Relaxed structures: TiN(001) on LiTaO3(11−20) (lithium niobate structure)

The metal film is strained to fit the substrate, and the learned potential PET-MAD placed it. DFT then relaxed the substrate's upper half and the film's two nearest planes, with the rest of the film rigid.

The substrate's slab alone (16 Li, 48 O and 16 Ta atoms), relaxed in r2SCAN+rVV10:
80
Lattice="-6.9979 5.4349 0 -7.9607 -5.4349 0 0 0 29.616" pbc="T T F"
Li -6.702 -1.518 5.5
Li -6.221 3.917 5.5
O -12.945 0.146 5.868
O -5.466 0.146 5.868
O -7.687 -3.07 6.185
O -7.205 2.365 6.185
O -8.052 -0.55 6.548
O -7.571 4.885 6.548
Ta -7.146 -4.715 7.097
O -10.702 -1.953 7.128
O -3.223 -1.953 7.128
Ta -6.665 0.72 7.097
Li -11.514 -0.266 7.16
Li -4.035 -0.266 7.16
Ta -8.926 -2.094 7.436
Ta -8.445 3.341 7.436
O -8.872 -3.904 8.319
O -13.277 -0.723 8.332
O -5.798 -0.723 8.332
O -8.391 1.531 8.319
Li -4.778 -2.41 8.436
Li -4.297 3.025 8.436
O -6.229 -3.633 8.541
O -5.748 1.802 8.541
O -8.604 -1.261 9.078
O -8.123 4.174 9.078
O -10.889 0.478 9.152
O -3.409 0.478 9.152
Ta -12.814 0.293 9.916
Ta -5.335 0.293 9.916
Ta -9.149 0.529 9.919
Ta -1.669 0.529 9.919
Li -7.641 -2.754 9.97
Li -7.16 2.681 9.97
O -7.619 -4.917 10.551
O -7.137 0.518 10.551
O -9.757 -3.256 10.812
O -9.275 2.179 10.812
O -12.436 -1.292 10.891
O -4.938 -1.292 10.873
O -9.556 -0.5 11.544
O -2.087 -0.496 11.538
O -12.136 1.393 11.46
O -4.661 1.395 11.462
O -7.376 -2.216 11.815
O -6.891 3.203 11.834
Li -3.878 -0.176 12.343
Li -14.923 -0.013 12.381
Li -7.449 -0.03 12.359
Ta -5.563 -2.496 12.457
Ta -9.3 -2.198 12.496
Li -11.297 -0.099 12.467
Ta -5.075 2.945 12.466
Ta -8.83 3.252 12.481
O -11.13 -2.181 13.101
O -3.663 -2.174 13.096
O -8.953 -4.006 13.299
O -13.311 -0.613 13.34
O -5.795 -0.568 13.284
O -8.433 1.445 13.283
O -8.2 4.174 14.045
O -6.058 -3.326 14.075
O -8.635 -1.245 14.053
O -5.457 2.115 14.144
O -10.933 0.403 14.591
O -3.434 0.223 14.907
Ta -9.022 0.696 14.871
Ta -5.423 0.127 14.961
Ta -12.891 0.156 14.963
Ta -1.483 0.72 14.951
Li -11.381 -2.419 15.212
Li -7.214 -2.231 15.241
Li -7.201 2.865 15.199
Li -3.616 -2.046 15.262
O -7.191 0.566 15.637
O -7.679 -4.941 15.698
O -9.794 -3.204 15.834
O -9.241 2.223 15.815
O -5.372 -1.427 15.886
O -12.571 -1.243 16.021

The substrate's slab alone (16 Li, 48 O and 16 Ta atoms), relaxed in r2SCAN+rVV10:
80
Lattice="-6.9979 5.4349 0 -7.9607 -5.4349 0 0 0 29.616" pbc="T T F"
Li -6.702 -1.518 5.5
Li -6.221 3.917 5.5
O -12.945 0.146 5.868
O -5.466 0.146 5.868
O -7.687 -3.07 6.185
O -7.205 2.365 6.185
O -8.052 -0.55 6.548
O -7.571 4.885 6.548
Ta -7.146 -4.715 7.097
O -10.702 -1.953 7.128
O -3.223 -1.953 7.128
Ta -6.665 0.72 7.097
Li -11.514 -0.266 7.16
Li -4.035 -0.266 7.16
Ta -8.926 -2.094 7.436
Ta -8.445 3.341 7.436
O -8.872 -3.904 8.319
O -13.277 -0.723 8.332
O -5.798 -0.723 8.332
O -8.391 1.531 8.319
Li -4.778 -2.41 8.436
Li -4.297 3.025 8.436
O -6.229 -3.633 8.541
O -5.748 1.802 8.541
O -8.604 -1.261 9.078
O -8.123 4.174 9.078
O -10.889 0.478 9.152
O -3.409 0.478 9.152
Ta -12.814 0.293 9.916
Ta -5.335 0.293 9.916
Ta -9.149 0.529 9.919
Ta -1.669 0.529 9.919
Li -7.641 -2.754 9.97
Li -7.16 2.681 9.97
O -7.619 -4.917 10.551
O -7.137 0.518 10.551
O -9.757 -3.256 10.812
O -9.275 2.179 10.812
O -12.428 -1.268 10.91
O -4.948 -1.268 10.91
O -9.596 -0.504 11.518
O -2.116 -0.504 11.518
O -12.161 1.414 11.465
O -4.682 1.414 11.465
O -7.365 -2.181 11.838
O -6.883 3.254 11.838
Li -11.377 -0.172 12.311
Li -3.897 -0.172 12.311
Li -14.872 -0.034 12.387
Li -7.392 -0.034 12.387
Ta -5.574 -2.504 12.514
Ta -9.316 -2.19 12.47
Ta -5.092 2.931 12.514
Ta -8.835 3.245 12.47
O -11.126 -2.235 13.118
O -3.647 -2.235 13.118
O -8.868 -3.984 13.286
O -13.177 -0.579 13.346
O -5.698 -0.579 13.346
O -8.387 1.45 13.286
O -8.701 -1.176 13.993
O -8.219 4.259 13.993
O -6.07 -3.308 14.15
O -5.589 2.127 14.15
O -10.853 0.661 14.923
Ta -8.887 0.734 14.926
O -3.374 0.661 14.923
Ta -1.408 0.734 14.926
Ta -12.805 0.122 15.025
Ta -5.326 0.122 15.025
Li -7.639 -2.248 15.246
Li -7.158 3.187 15.246
Li -11.201 -2.6 15.277
Li -10.719 2.835 15.277
O -7.627 -5.201 15.699
O -7.145 0.234 15.699
O -9.365 -3.129 15.828
O -8.883 2.306 15.828
O -12.392 -1.341 15.952
O -4.913 -1.341 15.952

The strained film alone (36 N and 36 Ti atoms), relaxed in r2SCAN+rVV10:
72
Lattice="-6.9979 5.4349 0 -7.9607 -5.4349 0 0 0 29.616" pbc="T T F"
N -7.15 -2.223 18.117
N -2.941 -1.619 18.117
N -9.482 -0.411 18.117
N -5.274 0.193 18.117
N -1.065 0.796 18.117
N -11.815 1.4 18.117
N -7.606 2.004 18.117
N -3.398 2.608 18.117
N -5.73 4.42 18.117
Ti -6.921 -4.337 18.268
Ti -9.254 -2.525 18.268
Ti -5.045 -1.921 18.268
Ti -11.587 -0.713 18.268
Ti -7.378 -0.109 18.268
Ti -3.169 0.494 18.268
Ti -9.711 1.702 18.268
Ti -5.502 2.306 18.268
Ti -7.835 4.118 18.268
N -6.921 -4.336 20.253
N -9.254 -2.525 20.253
Ti -7.15 -2.223 20.269
N -5.045 -1.921 20.253
Ti -2.941 -1.619 20.269
N -11.587 -0.713 20.253
Ti -9.482 -0.411 20.269
N -7.378 -0.109 20.253
Ti -5.274 0.193 20.269
N -3.169 0.495 20.253
Ti -1.065 0.797 20.269
Ti -11.815 1.401 20.269
N -9.711 1.703 20.253
Ti -7.606 2.004 20.269
N -5.502 2.306 20.253
Ti -3.398 2.608 20.269
N -7.835 4.118 20.253
Ti -5.73 4.42 20.269
Ti -6.922 -4.337 22.375
Ti -9.255 -2.525 22.375
N -7.15 -2.223 22.375
Ti -5.046 -1.922 22.375
N -2.942 -1.62 22.375
Ti -11.587 -0.714 22.375
N -9.483 -0.412 22.375
Ti -7.379 -0.11 22.375
N -5.274 0.192 22.375
Ti -3.17 0.494 22.375
N -1.066 0.796 22.375
N -11.816 1.4 22.375
Ti -9.711 1.702 22.375
N -7.607 2.004 22.375
Ti -5.503 2.306 22.375
N -3.398 2.608 22.375
Ti -7.835 4.117 22.375
N -5.731 4.419 22.375
N -6.922 -4.337 24.488
N -9.255 -2.525 24.488
Ti -7.15 -2.223 24.488
N -5.046 -1.922 24.488
Ti -2.942 -1.62 24.488
N -11.587 -0.714 24.488
Ti -9.483 -0.412 24.488
N -7.379 -0.11 24.488
Ti -5.274 0.192 24.488
N -3.17 0.494 24.488
Ti -1.066 0.796 24.488
Ti -11.816 1.4 24.488
N -9.711 1.702 24.488
Ti -7.607 2.004 24.488
N -5.503 2.306 24.488
Ti -3.398 2.608 24.488
N -7.835 4.117 24.488
Ti -5.731 4.419 24.488
